Crystal record: Cs2CdSeS (Ima2)

This crystal was built from Cs2CdS2 (Ibam; itself a constructed crystal) by replacing 50% of the S by Se in an ordered pattern.

We optimised the atoms and lattice with plane-wave HSE06 in our DFT code, keeping the symmetry. For comparison we relaxed it with r2SCAN (our DFT code), the hybrid LC-ωPBE+SOC (our DFT code) and the machine-learned potential MACE-MPA-0.

Computing times, on virtual CPUs of a shared AMD EPYC server
Method | k-points | One run
HSE06 (our DFT code) | 3×3×3 | 98 s on 2 CPUs
r2SCAN (our DFT code) | 5×5×5 | 2.6 min on 1 CPU
r2SCAN+D3(BJ)-ATM (our DFT code) | 5×5×5 | 89 s on 1 CPU
SCAN+rVV10 (VASP) | 5×5×5 | not given
LC-ωPBE+SOC (our DFT code) | 3×3×3 | 4.1 min on 16 CPUs
MACE-MPA-0 | n/a | under 1 s on 1 CPU
One run is the wall time to compute the 10-atom cell from scratch, at fixed geometry with those k-points, plus any analysis of its bands, orbitals and charges, which differs between methods. Semilocal runs correct the energies, forces and stresses of HSE06 (our DFT code) and LC-ωPBE+SOC (our DFT code) for a coarse k-mesh, and a single run's time leaves them out.

The formation energy's elemental references include the S8 molecule. LC-ωPBE is a long-range-corrected hybrid that was made for molecules, and leaves out a solid's screening. LC-ωPBE typically makes a semiconductor's gap 4.5 eV too wide.

Property | Method and value
Band gap (eV) | HSE06 gives 3.00, r2SCAN gives 2.61, LC-ωPBE+SOC gives 7.75
Formation energy (eV/atom) | HSE06 gives −1.119, r2SCAN gives −1.221, MACE-MPA-0 gives −1.016
Volume per atom (Å³) | HSE06 gives 37.42, r2SCAN gives 37.16, LC-ωPBE+SOC gives 36.28, MACE-MPA-0 gives 38.02
Bulk modulus (GPa) | MACE-MPA-0 gives 19
Harmonic-mean electron mass (m_e) | r2SCAN gives 0.294
Harmonic-mean hole mass (m_e) | r2SCAN gives 1.81
Shear modulus (GPa) | MACE-MPA-0 gives 7

In HSE06 the gap is indirect.

At 0 K, HSE06 finds no imaginary vibration at the zone centre. Its HSE06 energy of mixing from Cs2CdS2 and Cs2CdSe2 in the Ibam structure is +3 meV/atom.

The crystal is orthorhombic, Ima2 (No. 46), with a = 6.919 Å, b = 7.586 Å, c = 14.257 Å. Its sites are Se 4b (3/4, 0.190, 0.1502); S 4b (1/4, 0.181, 0.3492); Cd 4a (0, 0, 0.2555); Cs 4b (1/4, 0.657, 0.3944), 4b (1/4, 0.329, 0.1007).